Relaxed structures from a DFT study of Te on Si's site at the 30° Shockley partial in Si (Fd-3m)

They can include metastable forms and reference structures, such as a clean host or a free molecule. Learned potentials proposed many of the starting structures, and made any amorphous part.

The defect in the dipole's cell (Si575Te, charge -2), relaxed in r2SCAN:
576
Lattice="20.5541 -18.8822 0.9265 19.5229 18.8822 -0.7957 0 0 15.3992" pbc="T T T"
Si 11.984 6.65 -0.263
Si 11.989 9.028 -0.309
Si 27.564 9.815 -0.281
Si 16.491 5.888 -0.151
Si 25.369 6.673 -0.182
Si 25.355 9.02 -0.194
Si 14.228 9.811 -0.204
Si 14.255 12.178 -0.185
Si 16.544 3.532 -0.079
Si 23.204 3.534 -0.062
Si 23.158 5.885 -0.129
Si 18.716 6.67 -0.125
Si 18.699 9.025 -0.144
Si 20.923 9.808 -0.142
Si 20.936 12.164 -0.115
Si 23.156 12.949 -0.141
Si 16.497 12.956 -0.124
Si 16.559 15.316 -0.055
Si 23.196 15.305 -0.074
Si 21 2.741 -0.038
Si 18.802 16.108 -0.028
Si 18.904 -0.401 0.098
Si 25.428 -0.43 0.128
Si 14.553 0.387 0.083
Si 21.104 0.388 0.086
Si 23.507 -3.553 0.247
Si 16.841 -3.544 0.22
Si 19.048 -2.754 0.2
Si 12.383 -0.416 0.151
Si 27.537 0.424 0.208
Si 12.427 -2.784 0.274
Si 25.722 -2.761 0.3
Si 28.082 -6.667 0.428
Si 10.289 -6.04 0.43
Si 10.288 -3.731 0.436
Si 8.049 -6.734 0.547
Si 30.322 -5.865 0.537
Si 30.338 -3.481 0.519
Si 5.88 -2.775 0.665
Si 32.605 -2.717 0.819
Si 5.961 -0.394 0.843
Si 3.799 0.409 0.928
Si 39.552 -0.406 1.047
Si 37.358 0.398 1.089
Si 32.798 -0.37 1.242
Si 4.071 2.764 1.158
Si 6.339 3.528 1.246
Si 6.382 5.893 1.326
Si 33.102 3.598 1.404
Si 33.125 5.937 1.457
Si 8.63 6.647 1.527
Si 30.891 2.854 1.607
Si 28.692 6.689 1.573
Si 28.686 9.034 1.609
Si 10.877 9.831 1.596
Si 9.193 -0.627 1.717
Si 10.952 2.692 1.684
Si 13.132 5.878 1.686
Si 26.485 5.901 1.734
Si 15.352 9.03 1.734
Si 24.246 9.8 1.741
Si 13.174 3.516 1.77
Si 26.521 3.549 1.795
Si 19.83 5.882 1.809
Si 15.362 6.668 1.759
Si 22.046 6.667 1.797
Si 22.029 9.019 1.78
Si 17.584 9.811 1.777
Si 24.251 12.148 1.766
Si 17.604 12.17 1.802
Si 19.835 12.954 1.819
Si 17.667 2.742 1.87
Si 24.321 2.743 1.863
Si 19.881 3.528 1.876
Si 19.891 15.311 1.888
Si 22.117 16.107 1.874
Si 22.189 -0.405 2.039
Si 28.778 -0.389 2.019
Si 11.251 0.366 2.047
Si 17.795 0.39 2.023
Si 24.367 0.391 2.028
Si 17.966 -16.116 2.072
Si 20.193 -15.32 2.066
Si 20.242 -12.964 2.145
Si 20.168 -3.543 2.137
Si 15.727 -2.758 2.144
Si 15.594 -0.404 2.056
Si 15.816 -12.165 2.188
Si 22.472 -12.181 2.169
Si 15.819 -9.816 2.224
Si 22.488 -9.822 2.206
Si 18.036 -9.033 2.195
Si 18.013 -6.681 2.191
Si 24.705 -6.685 2.245
Si 13.571 -5.913 2.245
Si 20.228 -5.897 2.188
Si 13.53 -3.559 2.201
Si 22.379 -2.755 2.153
Si 30.86 0.6 2.243
Si 11.383 -9.074 2.335
Si 24.72 -9.045 2.26
Si 26.935 -5.896 2.327
Si 26.885 -3.537 2.253
Si 9.174 -2.887 2.327
Si 29.107 -2.713 2.346
Si 29.201 -9.855 2.416
Si 11.375 -6.734 2.366
Si 31.45 -6.674 2.49
Si 6.941 -5.958 2.489
Si 6.964 -3.62 2.54
Si 33.697 -5.906 2.658
Si 33.745 -3.541 2.729
Si 7.264 0.363 2.694
Si 36.014 -2.772 2.804
Si 2.731 -0.406 2.844
Si 0.543 0.4 2.886
Si 36.287 -0.416 3.007
Si 34.117 0.385 3.084
Si 7.485 2.704 3.153
Si 34.197 2.764 3.277
Si 32.021 6.711 3.402
Si 9.754 3.433 3.542
Si 29.779 3.709 3.5
Si 9.755 5.823 3.484
Si 29.779 6.019 3.516
Si 11.991 9.025 3.545
Si 11.989 6.647 3.588
Si 14.228 9.813 3.648
Si 27.576 9.806 3.56
Si 14.313 2.733 3.737
Si 27.637 2.772 3.713
Si 16.486 5.884 3.701
Si 23.165 5.886 3.721
Si 18.711 6.668 3.727
Si 25.375 6.681 3.666
Si 18.698 9.025 3.705
Si 25.359 9.028 3.656
Si 20.923 9.809 3.708
Si 14.252 12.181 3.668
Si 20.942 12.166 3.733
Si 16.494 12.955 3.73
Si 23.165 12.952 3.706
Si 21.005 2.744 3.812
Si 16.536 3.526 3.776
Si 23.212 3.533 3.782
Si 16.553 15.313 3.801
Si 23.218 15.309 3.77
Si 18.794 16.107 3.825
Si 25.502 -0.401 3.949
Si 27.675 0.408 3.903
Si 21.284 -16.115 3.982
Si 16.884 -15.315 4.02
Si 23.526 -15.322 4.016
Si 18.919 -0.399 3.955
Si 14.442 0.384 3.966
Si 21.107 0.392 3.951
Si 16.917 -12.96 4.095
Si 23.582 -12.963 4.097
Si 19.138 -12.174 4.078
Si 19.147 -9.818 4.116
Si 21.371 -9.036 4.128
Si 21.351 -6.68 4.12
Si 16.902 -5.897 4.117
Si 16.846 -3.545 4.07
Si 23.517 -3.544 4.094
Si 12.42 -2.779 4.131
Si 19.051 -2.753 4.052
Si 25.736 -2.747 4.142
Si 12.231 -0.433 4.057
Si 25.824 -12.189 4.169
Si 12.506 -9.839 4.232
Si 25.847 -9.822 4.197
Si 14.712 -9.034 4.159
Si 14.693 -6.686 4.159
Si 23.576 -5.9 4.155
Si 28.087 -9.04 4.315
Si 28.09 -6.663 4.273
Si 10.245 -5.919 4.287
Si 10.229 -3.557 4.301
Si 30.338 -3.457 4.317
Si 8.045 -6.729 4.393
Si 30.328 -5.844 4.373
Si 5.922 -2.794 4.507
Si 32.628 -2.733 4.647
Si 6.142 -0.432 4.631
Si 3.937 0.391 4.732
Si 30.926 0.604 4.71
Si 39.517 -0.407 4.927
Si 32.991 -0.4 4.984
Si 37.33 0.398 4.976
Si 4.093 2.755 4.996
Si 6.355 3.518 5.079
Si 33.134 3.613 5.225
Si 6.392 5.887 5.167
Si 30.93 2.869 5.327
Si 33.139 5.95 5.303
Si 8.636 6.648 5.372
Si 10.875 9.843 5.443
Si 13.123 5.867 5.541
Si 28.682 6.737 5.471
Si 28.68 9.068 5.483
Si 10.923 2.678 5.551
Si 13.157 3.501 5.626
Si 26.526 3.553 5.637
Si 26.487 5.906 5.585
Si 15.355 6.662 5.61
Si 22.049 6.667 5.645
Si 15.35 9.025 5.583
Si 22.029 9.019 5.63
Si 17.583 9.807 5.627
Si 24.244 9.803 5.59
Si 24.246 12.149 5.621
Si 28.986 -0.352 5.737
Si 17.673 2.745 5.719
Si 24.329 2.749 5.713
Si 19.888 3.532 5.726
Si 19.832 5.885 5.659
Si 17.609 12.166 5.65
Si 19.839 12.954 5.666
Si 19.899 15.311 5.731
Si 22.127 16.108 5.714
Si 17.965 -16.115 5.928
Si 20.191 -15.317 5.92
Si 15.62 -0.404 5.87
Si 22.236 -0.401 5.884
Si 17.81 0.393 5.858
Si 24.431 0.396 5.867
Si 20.242 -12.96 5.996
Si 15.827 -12.155 6.035
Si 22.472 -12.173 6.021
Si 18.041 -9.027 6.046
Si 18.017 -6.675 6.044
Si 20.234 -5.892 6.039
Si 20.174 -3.538 5.987
Si 15.733 -2.757 5.988
Si 22.389 -2.753 6.001
Si 11.097 0.347 5.998
Si 15.825 -9.807 6.074
Si 22.492 -9.814 6.056
Si 24.726 -9.033 6.11
Si 24.718 -6.67 6.092
Si 13.578 -5.911 6.088
Si 13.537 -3.56 6.05
Si 26.918 -3.511 6.091
Si 11.386 -9.069 6.161
Si 11.38 -6.733 6.168
Si 26.952 -5.877 6.17
Si 29.154 -2.685 6.167
Si 29.203 -9.852 6.263
Si 31.444 -6.658 6.333
Si 6.936 -5.963 6.343
Si 9.147 -2.875 6.306
Si 6.946 -3.625 6.419
Si 33.692 -5.9 6.512
Si 33.738 -3.535 6.584
Si 2.793 -0.405 6.641
Si 7.098 0.392 6.65
Si 36.003 -2.765 6.658
Si 0.605 0.4 6.696
Si 36.207 -0.402 6.882
Si 9.147 -0.623 6.965
Si 34.017 0.423 6.958
Si 7.455 2.722 7.025
Si 34.177 2.785 7.129
Si 32.03 6.72 7.25
Si 29.833 3.59 7.308
Si 9.747 5.831 7.338
Si 29.819 5.938 7.346
Si 9.737 3.443 7.4
Si 11.984 6.651 7.438
Si 11.988 9.03 7.392
Si 27.562 9.827 7.419
Si 25.371 6.681 7.513
Si 25.354 9.028 7.505
Si 14.228 9.812 7.496
Si 14.256 12.179 7.512
Si 14.325 2.734 7.583
Si 27.656 2.78 7.551
Si 16.542 3.534 7.623
Si 23.219 3.534 7.634
Si 16.49 5.89 7.551
Si 23.163 5.887 7.571
Si 18.714 6.672 7.577
Si 18.699 9.028 7.557
Si 20.923 9.81 7.559
Si 20.936 12.166 7.586
Si 16.499 12.956 7.574
Si 23.156 12.951 7.56
Si 16.563 15.314 7.643
Si 23.195 15.306 7.627
Si 27.842 0.434 7.673
Si 21.011 2.743 7.662
Si 18.807 16.11 7.668
Si 21.302 -16.114 7.823
Si 18.919 -0.398 7.805
Si 25.632 -0.387 7.761
Si 14.545 0.388 7.789
Si 21.126 0.391 7.794
Si 16.876 -15.314 7.871
Si 23.54 -15.322 7.855
Si 16.917 -12.957 7.946
Si 23.589 -12.963 7.94
Si 19.139 -12.171 7.929
Si 16.845 -3.539 7.921
Si 23.537 -3.531 7.939
Si 19.053 -2.75 7.902
Si 12.377 -0.415 7.854
Si 25.831 -12.192 8.013
Si 19.153 -9.814 7.966
Si 25.852 -9.822 8.044
Si 14.711 -9.032 8.009
Si 21.377 -9.03 7.978
Si 14.687 -6.683 8.011
Si 21.362 -6.673 7.969
Si 16.899 -5.892 7.968
Si 23.588 -5.889 8.002
Si 12.426 -2.782 7.975
Si 25.763 -2.736 7.979
Si 12.496 -9.817 8.082
Si 28.092 -6.656 8.122
Si 10.288 -6.037 8.131
Si 10.287 -3.729 8.137
Si 28.089 -9.036 8.163
Si 8.047 -6.725 8.247
Si 30.326 -5.829 8.223
Si 30.334 -3.436 8.166
Si 5.88 -2.777 8.366
Si 32.615 -2.718 8.504
Si 5.957 -0.395 8.545
Si 3.794 0.409 8.631
Si 39.579 -0.406 8.739
Si 37.398 0.401 8.776
Si 32.912 -0.376 8.87
Si 4.071 2.764 8.858
Si 6.339 3.53 8.946
Si 6.382 5.895 9.026
Si 33.132 3.613 9.096
Si 33.145 5.951 9.153
Si 8.63 6.651 9.226
Si 30.907 2.929 9.252
Si 28.696 6.727 9.282
Si 28.686 9.062 9.315
Si 10.875 9.846 9.292
Si 9.189 -0.627 9.421
Si 10.95 2.692 9.385
Si 13.131 5.879 9.386
Si 26.496 5.917 9.425
Si 15.35 9.033 9.434
Si 24.247 9.801 9.442
Si 13.172 3.517 9.47
Si 26.538 3.569 9.475
Si 19.832 5.884 9.508
Si 15.36 6.671 9.46
Si 22.049 6.668 9.496
Si 22.03 9.02 9.48
Si 17.583 9.813 9.478
Si 24.251 12.149 9.468
Si 17.602 12.172 9.504
Si 19.833 12.956 9.52
Si 17.671 2.744 9.568
Si 24.347 2.752 9.56
Si 19.887 3.53 9.573
Si 19.887 15.313 9.589
Si 22.114 16.108 9.575
Si 22.29 -0.394 9.713
Si 28.907 -0.357 9.652
Si 11.246 0.366 9.749
Si 17.798 0.392 9.72
Si 24.506 0.4 9.685
Si 30.985 0.665 9.714
Si 17.982 -16.113 9.765
Si 20.204 -15.317 9.76
Si 20.249 -12.959 9.843
Si 20.186 -3.532 9.834
Si 15.729 -2.756 9.843
Si 22.406 -2.747 9.846
Si 15.596 -0.403 9.756
Si 15.831 -12.152 9.886
Si 22.478 -12.175 9.868
Si 15.829 -9.804 9.922
Si 22.495 -9.815 9.905
Si 18.046 -9.023 9.894
Si 18.023 -6.671 9.889
Si 24.718 -6.671 9.943
Si 13.575 -5.908 9.945
Si 20.241 -5.887 9.886
Si 13.532 -3.556 9.9
Si 26.914 -3.513 9.942
Si 11.388 -9.064 10.036
Si 24.728 -9.034 9.958
Si 26.949 -5.878 10.021
Si 9.173 -2.888 10.029
Si 29.138 -2.69 10.03
Si 29.201 -9.848 10.115
Si 11.378 -6.727 10.066
Si 31.448 -6.653 10.179
Si 6.941 -5.96 10.193
Si 6.963 -3.621 10.243
Si 33.7 -5.901 10.354
Si 33.752 -3.538 10.42
Si 7.259 0.363 10.396
Si 36.02 -2.767 10.499
Si 2.723 -0.405 10.55
Si 0.534 0.4 10.595
Si 36.327 -0.414 10.684
Si 34.169 0.387 10.759
Si 7.483 2.704 10.854
Si 34.211 2.761 10.975
Si 32.036 6.718 11.099
Si 9.752 3.433 11.242
Si 29.806 3.726 11.176
Si 9.753 5.824 11.183
Si 29.793 6.032 11.211
Si 11.989 9.03 11.241
Si 11.987 6.65 11.286
Si 14.226 9.817 11.348
Si 27.579 9.805 11.273
Si 14.313 2.733 11.435
Si 27.652 2.841 11.415
Si 16.486 5.885 11.399
Si 23.17 5.887 11.418
Si 18.711 6.669 11.425
Si 25.382 6.676 11.365
Si 18.698 9.026 11.405
Si 25.362 9.025 11.356
Si 20.923 9.81 11.408
Si 14.248 12.186 11.369
Si 20.941 12.167 11.433
Si 16.491 12.958 11.432
Si 23.164 12.952 11.408
Si 27.725 0.496 11.497
Si 21.014 2.745 11.506
Si 16.537 3.527 11.473
Si 23.221 3.535 11.478
Si 16.547 15.318 11.503
Si 23.215 15.309 11.472
Si 18.788 16.11 11.527
Si 18.948 -0.397 11.634
Si 21.148 0.393 11.619
Si 21.282 -16.114 11.683
Si 16.894 -15.311 11.707
Si 23.524 -15.321 11.716
Si 19.059 -2.75 11.747
Si 25.568 -0.384 11.673
Si 14.441 0.384 11.663
Si 16.927 -12.955 11.792
Si 23.582 -12.962 11.796
Si 19.145 -12.169 11.777
Si 19.154 -9.812 11.815
Si 21.377 -9.029 11.827
Si 21.36 -6.671 11.819
Si 16.908 -5.893 11.815
Si 16.852 -3.542 11.767
Si 23.534 -3.529 11.795
Si 12.42 -2.779 11.831
Si 25.76 -2.734 11.833
Si 12.23 -0.434 11.756
Si 25.824 -12.186 11.868
Si 12.513 -9.834 11.931
Si 25.848 -9.818 11.897
Si 14.718 -9.029 11.858
Si 14.698 -6.682 11.858
Si 23.587 -5.888 11.853
Si 28.087 -9.033 12.014
Si 28.092 -6.651 11.973
Si 10.246 -5.92 11.989
Si 10.229 -3.558 12.001
Si 30.352 -3.438 12.006
Si 31.175 0.717 12.04
Si 8.046 -6.73 12.101
Si 30.33 -5.831 12.073
Si 5.92 -2.795 12.209
Si 32.646 -2.731 12.345
Si 6.137 -0.432 12.335
Si 3.931 0.391 12.437
Si 33.057 -0.412 12.649
Si 39.493 -0.404 12.638
Si 37.299 0.398 12.69
Si 4.089 2.756 12.698
Si 6.352 3.519 12.779
Si 33.155 3.626 12.916
Si 6.39 5.888 12.867
Si 30.974 2.858 12.973
Si 33.151 5.957 13.002
Si 8.634 6.648 13.071
Si 10.874 9.843 13.141
Si 10.924 2.677 13.25
Si 13.123 5.868 13.238
Si 28.692 6.703 13.182
Si 28.687 9.044 13.191
Si 13.158 3.501 13.323
Si 26.487 5.899 13.289
Si 15.355 6.663 13.309
Si 22.05 6.666 13.342
Si 15.349 9.026 13.281
Si 22.029 9.018 13.328
Si 17.582 9.808 13.327
Si 24.245 9.798 13.29
Si 24.247 12.146 13.32
Si 17.675 2.744 13.414
Si 24.318 2.753 13.418
Si 19.89 3.53 13.42
Si 26.514 3.547 13.351
Si 19.833 5.884 13.355
Si 17.606 12.167 13.35
Si 19.836 12.954 13.366
Si 19.894 15.311 13.431
Si 22.123 16.108 13.415
Si 17.822 0.392 13.541
Si 17.954 -16.115 13.625
Si 20.183 -15.319 13.621
Si 15.629 -0.405 13.56
Si 22.228 -0.401 13.572
Te 29.161 -0.241 13.631
Si 24.416 0.404 13.562
Si 20.238 -12.962 13.697
Si 22.468 -12.175 13.721
Si 15.836 -12.15 13.731
Si 18.044 -9.024 13.745
Si 18.019 -6.673 13.742
Si 20.235 -5.891 13.738
Si 13.538 -3.562 13.749
Si 20.176 -3.537 13.685
Si 15.734 -2.759 13.685
Si 22.39 -2.752 13.699
Si 11.099 0.347 13.696
Si 15.83 -9.804 13.772
Si 22.489 -9.817 13.756
Si 24.722 -9.038 13.811
Si 24.711 -6.675 13.796
Si 13.578 -5.915 13.787
Si 26.883 -3.518 13.803
Si 11.386 -9.077 13.861
Si 11.38 -6.739 13.868
Si 26.945 -5.885 13.876
Si 29.153 -2.852 13.917
Si 29.201 -9.851 13.962
Si 31.443 -6.658 14.034
Si 6.935 -5.963 14.047
Si 9.147 -2.876 14.005
Si 6.947 -3.626 14.12
Si 33.689 -5.898 14.217
Si 33.734 -3.532 14.292
Si 2.781 -0.405 14.346
Si 7.101 0.392 14.348
Si 35.993 -2.761 14.363
Si 0.588 0.399 14.404
Si 36.141 -0.394 14.602
Si 9.15 -0.623 14.662
Si 33.93 0.43 14.697
Si 7.455 2.723 14.724
Si 34.157 2.789 14.835
Si 32.014 6.691 14.947
Si 29.836 3.458 15.007
Si 9.747 5.83 15.037
Si 29.819 5.842 15.048
Si 9.738 3.442 15.098
Si 14.327 2.733 15.28
Si 27.614 2.747 15.275
Si 21.292 -16.115 15.526
Si 16.863 -15.319 15.572
Si 23.533 -15.325 15.557
Si 16.909 -12.962 15.647
Si 23.584 -12.965 15.64
Si 19.132 -12.178 15.63
Si 25.827 -12.197 15.713
Si 19.145 -9.821 15.666
Si 25.846 -9.828 15.745
Si 14.702 -9.046 15.708
Si 21.369 -9.039 15.678
Si 14.682 -6.694 15.71
Si 21.348 -6.684 15.67
Si 16.893 -5.899 15.667
Si 23.571 -5.906 15.706
Si 12.486 -9.839 15.782
Si 28.084 -9.045 15.864
